Relaxed structures: P63/mmc Co(0001) on P63/mmc MoTe2(0001)

9 cells of Co(0001) on 4 of MoTe2(0001), with [1-210] along [11-20]; the film is strained by −4.2% and −4.2% in the plane and +4.6% along its normal. The learned potential PET-MAD placed the film on the substrate, for up to three pairs of terminations. DFT then relaxed up to 6 Å on each side of the interface, with the rest of the substrate held and the rest of the film rigid, and the same atoms of each slab alone.

The strained slab of P63/mmc Co(0001) alone (Co54), relaxed in r2SCAN+rVV10:
54
Lattice="7.0916 0 0 -3.5458 6.1415 0 0 0 24" pbc="T T F"
Co 1.71 1.008 6.931
Co 4.074 1.008 6.931
Co 6.438 1.008 6.931
Co 0.528 3.055 6.931
Co 2.892 3.055 6.931
Co 5.256 3.055 6.931
Co -0.654 5.102 6.931
Co 1.71 5.102 6.931
Co 4.074 5.102 6.931
Co 0.527 0.326 8.919
Co 2.891 0.326 8.919
Co 5.255 0.326 8.919
Co -0.655 2.373 8.919
Co 1.709 2.373 8.919
Co 4.073 2.373 8.919
Co -1.837 4.42 8.919
Co 0.527 4.42 8.919
Co 2.891 4.42 8.919
Co 1.709 1.008 11.018
Co 4.073 1.008 11.018
Co 6.436 1.008 11.018
Co 0.527 3.055 11.018
Co 2.891 3.055 11.018
Co 5.255 3.055 11.018
Co -0.655 5.103 11.018
Co 1.709 5.103 11.018
Co 4.073 5.103 11.018
Co 0.524 0.328 13.046
Co 2.888 0.328 13.046
Co 5.252 0.328 13.046
Co -0.658 2.375 13.046
Co 1.706 2.375 13.046
Co 4.07 2.375 13.046
Co -1.84 4.422 13.046
Co 0.524 4.422 13.046
Co 2.888 4.422 13.046
Co 1.706 1.01 15.139
Co 4.07 1.01 15.139
Co 6.434 1.01 15.139
Co 0.524 3.057 15.139
Co 2.888 3.057 15.139
Co 5.252 3.057 15.139
Co -0.658 5.104 15.139
Co 1.706 5.104 15.139
Co 4.07 5.104 15.139
Co 0.524 0.328 17.232
Co 2.888 0.328 17.232
Co 5.252 0.328 17.232
Co -0.658 2.375 17.232
Co 1.706 2.375 17.232
Co 4.07 2.375 17.232
Co -1.84 4.422 17.232
Co 0.524 4.422 17.232
Co 2.888 4.422 17.232
